Relaxed structures from a DFT study of Se on Cu's site at the intrinsic stacking fault on (111) in Cu (Fm-3m)

They can include metastable forms and reference structures, such as a clean host or a free molecule. Learned potentials proposed many of the starting structures, and made any amorphous part.

A guest at one site (Cu131Se), relaxed in r2SCAN:
132
Lattice="7.5852 -4.3793 0 0 8.7586 0 0 0 22.7193" pbc="T T T"
Cu 7.584 -2.919 2.046
Cu 3.793 -0.73 2.05
Cu 2.529 1.46 2.046
Cu 1.264 3.65 2.05
Cu 6.321 3.649 2.05
Cu 1.264 8.027 2.046
Cu 5.056 -2.918 2.051
Cu 6.32 -0.73 2.051
Cu 5.057 1.461 2.051
Cu 3.794 3.649 2.051
Cu 0.001 5.838 2.051
Cu 2.528 5.838 2.051
Cu 6.321 -3.649 4.106
Cu 5.054 -1.458 4.111
Cu 7.584 -1.46 4.106
Cu 1.264 0.73 4.1
Cu 3.793 0.731 4.106
Cu 6.321 0.73 4.109
Cu 2.529 2.919 4.106
Cu 5.059 2.921 4.111
Cu 1.264 5.107 4.111
Cu 3.793 5.109 4.109
Cu 0 7.298 4.106
Cu 2.528 7.298 4.106
Cu 6.313 -2.185 6.161
Cu 2.53 -0.001 6.163
Cu 5.057 0.002 6.17
Cu 7.583 -0.001 6.17
Cu 1.264 2.192 6.163
Cu 3.8 2.194 6.161
Cu 6.323 2.188 6.17
Cu 2.531 4.379 6.17
Cu 5.056 4.381 6.17
Cu 7.583 4.378 6.163
Cu 1.264 6.56 6.161
Cu 3.791 6.567 6.17
Cu 7.557 -2.903 8.192
Cu 3.804 -0.736 8.23
Cu 6.319 -0.726 8.233
Cu 2.557 1.476 8.192
Cu 5.061 1.46 8.233
Cu 7.583 1.456 8.233
Cu 6.31 3.643 8.23
Cu 1.264 3.662 8.23
Cu 3.795 3.653 8.233
Cu 2.53 5.836 8.233
Cu 5.053 5.839 8.233
Cu 1.264 7.996 8.192
Cu 5.056 -1.459 10.319
Cu 7.555 -1.411 10.319
Se 1.264 0.73 10.332
Cu 3.85 0.732 10.319
Cu 6.321 0.73 10.317
Cu 5.057 2.92 10.319
Cu 7.558 2.869 10.319
Cu 2.558 2.968 10.319
Cu 1.264 5.108 10.319
Cu 3.793 5.109 10.317
Cu 6.264 5.111 10.319
Cu 2.555 7.249 10.319
Cu 3.803 -0.736 12.415
Cu 6.318 -0.726 12.409
Cu 5.062 1.461 12.409
Cu 7.583 1.455 12.409
Cu 6.311 3.643 12.415
Cu 1.264 3.661 12.415
Cu 3.796 3.654 12.409
Cu 2.53 5.834 12.409
Cu 5.051 5.84 12.409
Cu 7.556 -2.903 12.452
Cu 2.558 1.477 12.452
Cu 1.264 7.995 12.452
Cu 2.535 -1.461 14.48
Cu 5.061 -1.462 14.481
Cu 1.264 0.73 14.481
Cu 3.797 0.724 14.48
Cu 6.321 0.73 14.477
Cu 0.002 2.926 14.48
Cu 2.526 2.926 14.48
Cu 5.052 2.917 14.481
Cu 7.578 2.918 14.48
Cu 1.264 5.115 14.481
Cu 3.793 5.109 14.477
Cu 6.316 5.104 14.48
Cu 3.792 -2.19 16.537
Cu 6.323 -2.191 16.535
Cu 0 0 16.541
Cu 2.529 0 16.541
Cu 5.057 0 16.537
Cu 1.264 2.19 16.541
Cu 3.791 2.189 16.535
Cu 6.321 2.189 16.537
Cu 0 4.379 16.537
Cu 2.529 4.379 16.537
Cu 5.057 4.38 16.537
Cu 1.264 6.571 16.535
Cu 5.057 -2.919 18.593
Cu 1.264 -0.73 18.598
Cu 3.793 -0.73 18.595
Cu 6.321 -0.731 18.593
Cu 0 1.46 18.598
Cu 2.529 1.46 18.598
Cu 5.056 1.46 18.593
Cu 1.264 3.65 18.595
Cu 3.793 3.648 18.593
Cu 6.32 3.649 18.595
Cu 0.001 5.839 18.593
Cu 2.527 5.839 18.593
Cu 6.32 -3.649 20.653
Cu 5.056 -1.459 20.653
Cu 7.584 -1.459 20.653
Cu 1.264 0.73 20.653
Cu 3.794 0.73 20.653
Cu 6.321 0.73 20.651
Cu 2.529 2.921 20.653
Cu 5.057 2.92 20.653
Cu 1.264 5.109 20.653
Cu 3.793 5.109 20.651
Cu -0.001 7.297 20.653
Cu 2.529 7.297 20.653
Cu 3.792 -2.19 22.712
Cu 6.32 -2.189 22.71
Cu -0.001 0 22.709
Cu 2.529 0 22.709
Cu 5.057 0 22.712
Cu 1.264 2.19 22.709
Cu 3.794 2.19 22.71
Cu 6.321 2.19 22.712
Cu 0 4.379 22.712
Cu 2.529 4.379 22.712
Cu 5.057 4.38 22.712
Cu 1.264 6.567 22.71

A guest at one site (Cu131Se), relaxed in r2SCAN:
132
Lattice="7.5852 -4.3793 0 0 8.7586 0 0 0 22.7193" pbc="T T T"
Cu 5.057 -2.92 2.044
Cu 7.584 -2.918 2.041
Cu 3.792 -0.731 2.041
Cu 6.317 -0.728 2.046
Cu 2.528 1.46 2.032
Cu 5.058 1.461 2.041
Cu 1.263 3.65 2.041
Cu 3.794 3.65 2.041
Cu 6.325 3.651 2.046
Cu 0 5.839 2.044
Cu 2.528 5.835 2.046
Cu 1.265 8.027 2.041
Cu 6.32 -3.647 4.106
Cu 5.055 -1.462 4.106
Cu 7.576 -1.454 4.096
Cu 1.262 0.729 4.095
Cu 3.794 0.729 4.095
Cu 6.322 0.733 4.106
Cu 2.528 2.922 4.095
Cu 5.066 2.925 4.096
Cu 1.261 5.109 4.106
Cu 3.795 5.109 4.106
Cu 0.002 7.297 4.106
Cu 2.528 7.288 4.096
Cu 2.528 -0.033 6.123
Cu 1.236 2.206 6.123
Cu 3.821 2.206 6.123
Cu 6.318 -2.19 6.172
Cu 5.069 -0.007 6.162
Cu 7.584 0.003 6.172
Cu 6.324 2.189 6.172
Cu 2.528 4.393 6.162
Cu 5.058 4.382 6.172
Cu 7.573 4.372 6.162
Cu 1.262 6.567 6.172
Cu 3.795 6.567 6.172
Cu 5.057 -2.92 8.251
Cu 7.53 -2.918 8.251
Cu 3.819 -0.778 8.251
Cu 6.32 -0.729 8.251
Se 2.528 1.46 8.266
Cu 5.112 1.461 8.251
Cu 1.236 3.697 8.251
Cu 3.821 3.697 8.251
Cu 6.322 3.65 8.251
Cu 0 5.839 8.251
Cu 2.528 5.838 8.251
Cu 1.238 7.98 8.251
Cu 5.058 -1.464 10.334
Cu 7.572 -1.452 10.346
Cu 6.325 0.731 10.334
Cu 5.07 2.927 10.346
Cu 7.584 2.915 10.334
Cu 1.261 5.112 10.334
Cu 3.796 5.112 10.334
Cu 6.317 5.111 10.334
Cu 2.528 7.284 10.346
Cu 1.234 0.712 10.384
Cu 3.823 0.712 10.384
Cu 2.528 2.954 10.384
Cu 5.057 -2.92 12.41
Cu 7.58 -2.914 12.415
Cu 3.79 -0.737 12.415
Cu 6.314 -0.726 12.415
Cu 2.528 1.46 12.415
Cu 5.061 1.465 12.415
Cu 1.257 3.651 12.415
Cu 3.8 3.651 12.415
Cu 6.328 3.654 12.415
Cu 0 5.839 12.41
Cu 2.528 5.831 12.415
Cu 1.267 8.022 12.415
Cu 6.322 -3.648 14.475
Cu 5.055 -1.46 14.475
Cu 7.584 -1.459 14.475
Cu 1.264 0.73 14.477
Cu 3.793 0.73 14.477
Cu 6.32 0.731 14.475
Cu 2.528 2.92 14.477
Cu 5.058 2.92 14.475
Cu 1.263 5.108 14.475
Cu 3.794 5.108 14.475
Cu 0.002 7.299 14.475
Cu 2.528 7.298 14.475
Cu 6.321 -2.189 16.53
Cu -0.001 0 16.533
Cu 2.528 -0.001 16.533
Cu 5.058 0 16.533
Cu 7.584 0 16.53
Cu 1.263 2.19 16.533
Cu 3.793 2.19 16.533
Cu 6.321 2.191 16.53
Cu 2.528 4.38 16.533
Cu 5.058 4.379 16.53
Cu 1.265 6.568 16.53
Cu 3.792 6.568 16.53
Cu 5.057 -2.92 18.588
Cu 7.584 -2.919 18.589
Cu 3.793 -0.731 18.589
Cu 6.321 -0.73 18.591
Cu 2.528 1.46 18.589
Cu 5.058 1.46 18.589
Cu 6.321 3.65 18.591
Cu 1.264 3.65 18.589
Cu 3.793 3.65 18.589
Cu 0 5.839 18.588
Cu 2.528 5.839 18.591
Cu 1.264 8.028 18.589
Cu 6.321 -3.649 20.648
Cu 5.056 -1.46 20.648
Cu 7.584 -1.459 20.646
Cu 1.263 0.729 20.644
Cu 3.793 0.729 20.644
Cu 6.321 0.731 20.648
Cu 2.528 2.92 20.644
Cu 5.058 2.92 20.646
Cu 1.263 5.109 20.648
Cu 3.793 5.109 20.648
Cu 0.001 7.298 20.648
Cu 2.528 7.298 20.646
Cu 6.32 -2.188 22.706
Cu 0.001 0.001 22.704
Cu 2.528 -0.002 22.7
Cu 5.055 0.001 22.704
Cu 7.583 0 22.706
Cu 1.263 2.19 22.7
Cu 3.794 2.19 22.7
Cu 6.322 2.191 22.706
Cu 2.528 4.378 22.704
Cu 5.059 4.379 22.706
Cu 1.265 6.567 22.706
Cu 3.792 6.567 22.706

A guest at one site (Cu131Se), relaxed in r2SCAN:
132
Lattice="7.5852 -4.3793 0 0 8.7586 0 0 0 22.7193" pbc="T T T"
Cu 5.047 -2.914 2.031
Cu 1.266 -0.731 2.029
Cu 3.793 -0.727 2.041
Cu 6.318 -0.731 2.041
Cu 0 1.462 2.029
Cu 2.538 1.465 2.031
Cu 5.059 1.458 2.041
Cu 1.267 3.648 2.041
Cu 6.319 3.648 2.029
Cu 3.792 3.652 2.041
Cu 0 5.828 2.031
Cu 2.526 5.837 2.041
Cu 6.292 -3.633 4.056
Cu 2.541 -1.467 4.097
Cu 5.056 -1.456 4.107
Cu 1.293 0.747 4.056
Cu 3.796 0.729 4.107
Cu 6.318 0.727 4.107
Cu 0 2.934 4.097
Cu 2.529 2.923 4.107
Cu 5.045 2.912 4.097
Cu 1.267 5.107 4.107
Cu 3.789 5.108 4.107
Cu 0 7.265 4.056
Cu 3.792 -2.189 6.187
Cu 6.293 -2.142 6.187
Se 0 0 6.189
Cu 2.583 0.001 6.187
Cu 5.057 0 6.188
Cu 6.294 2.142 6.187
Cu 1.292 2.237 6.187
Cu 3.793 2.19 6.187
Cu 0 4.378 6.187
Cu 2.528 4.379 6.188
Cu 5.002 4.38 6.187
Cu 1.291 6.521 6.187
Cu 5.044 -2.912 8.276
Cu 1.293 -0.747 8.316
Cu 3.796 -0.728 8.267
Cu 6.318 -0.728 8.267
Cu 0 1.494 8.316
Cu 2.541 1.467 8.276
Cu 5.056 1.456 8.267
Cu 6.292 3.633 8.316
Cu 1.267 3.651 8.267
Cu 3.789 3.651 8.267
Cu 0 5.824 8.276
Cu 2.529 5.835 8.267
Cu 6.319 -3.648 10.346
Cu 2.537 -1.465 10.347
Cu 5.058 -1.457 10.337
Cu 1.267 0.731 10.346
Cu 3.794 0.727 10.337
Cu 6.318 0.73 10.337
Cu 0 2.93 10.347
Cu 2.527 2.922 10.337
Cu 5.048 2.914 10.347
Cu 1.267 5.109 10.337
Cu 3.791 5.107 10.337
Cu 0 7.296 10.346
Cu 5.056 -2.919 12.405
Cu 1.265 -0.73 12.413
Cu 3.792 -0.728 12.409
Cu 6.32 -0.731 12.409
Cu 0 1.46 12.413
Cu 2.53 1.46 12.405
Cu 5.059 1.46 12.409
Cu 1.265 3.648 12.409
Cu 6.32 3.649 12.413
Cu 3.794 3.651 12.409
Cu 0 5.838 12.405
Cu 2.527 5.839 12.409
Cu 6.32 -3.649 14.472
Cu 2.529 -1.46 14.471
Cu 5.056 -1.461 14.468
Cu 1.265 0.73 14.472
Cu 3.792 0.731 14.468
Cu 6.322 0.73 14.468
Cu 0 2.92 14.471
Cu 2.529 2.919 14.468
Cu 5.056 2.919 14.471
Cu 1.263 5.109 14.468
Cu 3.793 5.11 14.468
Cu 0 7.298 14.472
Cu 3.793 -2.19 16.527
Cu 6.32 -2.189 16.526
Cu 0 0 16.526
Cu 2.53 0 16.526
Cu 5.057 0 16.524
Cu 1.265 2.191 16.526
Cu 3.793 2.19 16.527
Cu 6.321 2.189 16.526
Cu 0 4.379 16.527
Cu 2.528 4.379 16.524
Cu 5.056 4.379 16.526
Cu 1.265 6.568 16.526
Cu 5.056 -2.919 18.582
Cu 1.265 -0.73 18.581
Cu 3.793 -0.729 18.584
Cu 6.32 -0.73 18.584
Cu 0 1.461 18.581
Cu 2.529 1.46 18.582
Cu 5.057 1.459 18.584
Cu 1.265 3.649 18.584
Cu 6.32 3.649 18.581
Cu 3.792 3.65 18.584
Cu 0 5.838 18.582
Cu 2.528 5.838 18.584
Cu 6.32 -3.649 20.636
Cu 2.527 -1.459 20.64
Cu 5.055 -1.46 20.642
Cu 1.266 0.731 20.636
Cu 3.794 0.732 20.642
Cu 6.322 0.728 20.642
Cu 0 2.918 20.64
Cu 2.53 2.92 20.642
Cu 5.058 2.92 20.64
Cu 1.263 5.107 20.642
Cu 3.792 5.111 20.642
Cu 0 7.297 20.636
Cu 3.789 -2.187 22.701
Cu 6.319 -2.19 22.696
Cu 0 0 22.687
Cu 2.529 0.001 22.696
Cu 5.057 0 22.699
Cu 1.266 2.19 22.696
Cu 3.796 2.192 22.701
Cu 6.322 2.188 22.696
Cu 0 4.375 22.701
Cu 2.528 4.379 22.699
Cu 5.056 4.381 22.696
Cu 1.263 6.568 22.696

A guest at one site (Cu131Se), relaxed in r2SCAN:
132
Lattice="7.5852 -4.3793 0 0 8.7586 0 0 0 22.7193" pbc="T T T"
Cu 5.057 -2.92 2.059
Cu 7.53 -2.92 2.059
Cu 3.82 -0.778 2.059
Cu 6.321 -0.73 2.059
Se 2.528 1.46 2.059
Cu 5.112 1.46 2.059
Cu 6.321 3.649 2.059
Cu 1.237 3.697 2.059
Cu 3.82 3.697 2.059
Cu 0 5.839 2.059
Cu 2.528 5.839 2.059
Cu 1.237 7.981 2.059
Cu 5.058 -1.463 4.139
Cu 7.573 -1.453 4.149
Cu 6.324 0.731 4.139
Cu 5.069 2.927 4.149
Cu 7.584 2.916 4.139
Cu 1.262 5.112 4.139
Cu 3.795 5.112 4.139
Cu 6.318 5.11 4.139
Cu 2.528 7.285 4.149
Cu 1.235 0.713 4.19
Cu 3.822 0.713 4.19
Cu 2.528 2.953 4.19
Cu 3.796 -2.189 6.205
Cu 6.32 -2.193 6.205
Cu 2.528 -0.002 6.217
Cu 5.066 -0.005 6.215
Cu 1.262 2.191 6.217
Cu 3.795 2.191 6.217
Cu 6.322 2.187 6.205
Cu 0.002 4.381 6.205
Cu 2.528 4.39 6.215
Cu 5.055 4.381 6.205
Cu 7.576 4.374 6.215
Cu 1.261 6.57 6.205
Cu 5.057 -2.92 8.266
Cu 7.584 -2.921 8.268
Cu 3.794 -0.73 8.268
Cu 6.325 -0.732 8.263
Cu 2.528 1.46 8.277
Cu 5.058 1.459 8.268
Cu 6.317 3.647 8.263
Cu 1.265 3.651 8.268
Cu 3.792 3.651 8.268
Cu 0 5.839 8.266
Cu 2.528 5.843 8.263
Cu 1.263 8.028 8.268
Cu 2.528 -1.459 10.329
Cu 5.059 -1.46 10.326
Cu 1.263 0.729 10.331
Cu 3.794 0.729 10.331
Cu 6.322 0.728 10.326
Cu 0 2.919 10.329
Cu 2.528 2.921 10.331
Cu 5.056 2.919 10.329
Cu 7.583 2.92 10.326
Cu 1.265 5.111 10.326
Cu 3.792 5.111 10.326
Cu 6.32 5.108 10.326
Cu 5.057 -2.92 12.394
Cu 7.584 -2.919 12.395
Cu 3.793 -0.731 12.395
Cu 6.32 -0.729 12.397
Cu 2.528 1.46 12.396
Cu 5.058 1.46 12.395
Cu 6.322 3.65 12.397
Cu 1.263 3.65 12.395
Cu 3.794 3.65 12.395
Cu 0 5.839 12.394
Cu 2.528 5.838 12.397
Cu 1.264 8.027 12.395
Cu 6.321 -3.649 14.458
Cu 5.056 -1.46 14.458
Cu 7.584 -1.459 14.455
Cu 1.263 0.729 14.454
Cu 3.793 0.729 14.454
Cu 6.321 0.731 14.458
Cu 2.528 2.92 14.454
Cu 5.058 2.92 14.455
Cu 1.263 5.109 14.458
Cu 3.793 5.109 14.458
Cu 0.001 7.298 14.458
Cu 2.528 7.297 14.455
Cu 6.32 -2.188 16.515
Cu 0.001 0.001 16.512
Cu 2.528 -0.002 16.508
Cu 5.055 0.001 16.512
Cu 7.583 0 16.515
Cu 1.263 2.191 16.508
Cu 3.794 2.191 16.508
Cu 6.322 2.191 16.515
Cu 2.528 4.378 16.512
Cu 5.059 4.379 16.515
Cu 1.265 6.567 16.515
Cu 3.792 6.567 16.515
Cu 5.057 -2.92 18.571
Cu 7.584 -2.918 18.568
Cu 3.792 -0.731 18.568
Cu 6.317 -0.728 18.574
Cu 2.528 1.46 18.559
Cu 5.058 1.461 18.568
Cu 1.263 3.649 18.568
Cu 3.794 3.649 18.568
Cu 6.325 3.652 18.574
Cu 0 5.839 18.571
Cu 2.528 5.835 18.574
Cu 1.265 8.027 18.568
Cu 6.32 -3.646 20.632
Cu 5.055 -1.462 20.632
Cu 7.576 -1.454 20.622
Cu 1.262 0.729 20.62
Cu 3.795 0.729 20.62
Cu 6.322 0.733 20.632
Cu 2.528 2.922 20.62
Cu 5.066 2.925 20.622
Cu 1.261 5.108 20.632
Cu 3.796 5.108 20.632
Cu 0.002 7.297 20.632
Cu 2.528 7.288 20.622
Cu 2.528 -0.034 22.647
Cu 1.235 2.207 22.647
Cu 3.822 2.207 22.647
Cu 6.318 -2.191 22.698
Cu 5.069 -0.007 22.688
Cu 7.584 0.004 22.698
Cu 6.324 2.189 22.698
Cu 2.528 4.394 22.688
Cu 5.058 4.383 22.698
Cu 7.573 4.372 22.688
Cu 1.262 6.567 22.698
Cu 3.795 6.567 22.698

A guest at one site (Cu131Se), relaxed in r2SCAN:
132
Lattice="7.5852 -4.3793 0 0 8.7586 0 0 0 22.7193" pbc="T T T"
Cu 5.044 -2.912 2.085
Cu 1.293 -0.747 2.126
Cu 3.796 -0.729 2.075
Cu 6.318 -0.727 2.075
Cu 0 1.493 2.126
Cu 2.541 1.467 2.085
Cu 5.056 1.456 2.075
Cu 6.292 3.633 2.126
Cu 1.267 3.652 2.075
Cu 3.789 3.651 2.075
Cu 0 5.825 2.085
Cu 2.529 5.836 2.075
Cu 5.059 -1.458 4.141
Cu 3.793 0.727 4.141
Cu 6.318 0.731 4.141
Cu 2.526 2.922 4.141
Cu 1.267 5.11 4.141
Cu 3.792 5.106 4.141
Cu 6.319 -3.648 4.153
Cu 2.538 -1.465 4.151
Cu 1.266 0.731 4.153
Cu 0 2.931 4.151
Cu 5.047 2.914 4.151
Cu 0 7.296 4.153
Cu 3.796 -2.192 6.2
Cu 6.322 -2.188 6.205
Cu 0 0 6.214
Cu 2.529 -0.001 6.205
Cu 5.057 0 6.202
Cu 1.264 2.191 6.205
Cu 3.789 2.188 6.2
Cu 6.319 2.189 6.205
Cu 0 4.383 6.2
Cu 2.528 4.379 6.202
Cu 5.056 4.378 6.205
Cu 1.266 6.569 6.205
Cu 5.058 -2.92 8.261
Cu 1.266 -0.731 8.264
Cu 3.793 -0.731 8.258
Cu 6.322 -0.728 8.258
Cu 0 1.461 8.264
Cu 2.527 1.459 8.261
Cu 5.055 1.46 8.258
Cu 3.792 3.648 8.258
Cu 6.32 3.649 8.264
Cu 1.263 3.651 8.258
Cu 0 5.84 8.261
Cu 2.53 5.839 8.258
Cu 6.32 -3.649 10.323
Cu 2.53 -1.461 10.322
Cu 5.057 -1.459 10.32
Cu 1.265 0.73 10.323
Cu 3.793 0.729 10.32
Cu 6.32 0.73 10.32
Cu 0 2.921 10.322
Cu 2.528 2.92 10.32
Cu 5.055 2.919 10.322
Cu 1.265 5.109 10.32
Cu 3.792 5.109 10.32
Cu 0 7.298 10.323
Cu 5.055 -2.919 12.388
Cu 1.265 -0.73 12.387
Cu 3.793 -0.729 12.389
Cu 6.32 -0.73 12.389
Cu 0 1.461 12.387
Cu 2.53 1.461 12.388
Cu 5.057 1.459 12.389
Cu 1.265 3.649 12.389
Cu 3.792 3.65 12.389
Cu 6.32 3.649 12.387
Cu 0 5.837 12.388
Cu 2.528 5.839 12.389
Cu 6.32 -3.649 14.446
Cu 2.527 -1.459 14.449
Cu 1.266 0.731 14.446
Cu 0 2.918 14.449
Cu 5.058 2.92 14.449
Cu 0 7.297 14.446
Cu 5.055 -1.46 14.451
Cu 3.793 0.731 14.451
Cu 6.322 0.728 14.451
Cu 2.53 2.919 14.451
Cu 1.263 5.108 14.451
Cu 3.792 5.111 14.451
Cu 3.789 -2.188 16.51
Cu 6.319 -2.189 16.504
Cu 0 0 16.496
Cu 2.529 0.001 16.504
Cu 5.057 0 16.507
Cu 1.266 2.19 16.504
Cu 3.796 2.192 16.51
Cu 6.322 2.188 16.504
Cu 0 4.375 16.51
Cu 2.528 4.379 16.507
Cu 5.056 4.381 16.504
Cu 1.264 6.568 16.504
Cu 5.047 -2.914 18.559
Cu 1.266 -0.731 18.557
Cu 3.793 -0.727 18.568
Cu 6.318 -0.731 18.568
Cu 0 1.462 18.557
Cu 2.538 1.465 18.559
Cu 5.059 1.458 18.568
Cu 1.267 3.649 18.568
Cu 6.319 3.648 18.557
Cu 3.792 3.652 18.568
Cu 0 5.828 18.559
Cu 2.526 5.837 18.568
Cu 6.292 -3.633 20.584
Cu 2.541 -1.467 20.624
Cu 5.056 -1.456 20.634
Cu 1.293 0.747 20.584
Cu 3.796 0.729 20.634
Cu 6.318 0.727 20.634
Cu 0 2.934 20.624
Cu 2.529 2.923 20.634
Cu 5.044 2.912 20.624
Cu 1.267 5.107 20.634
Cu 3.789 5.108 20.634
Cu 0 7.265 20.584
Cu 3.793 -2.19 22.714
Cu 6.293 -2.142 22.714
Se 0 0 22.714
Cu 2.584 0 22.714
Cu 5.057 0 22.714
Cu 6.293 2.142 22.714
Cu 1.292 2.237 22.714
Cu 3.793 2.19 22.714
Cu 0 4.379 22.714
Cu 2.528 4.379 22.714
Cu 5.002 4.379 22.714
Cu 1.292 6.521 22.714
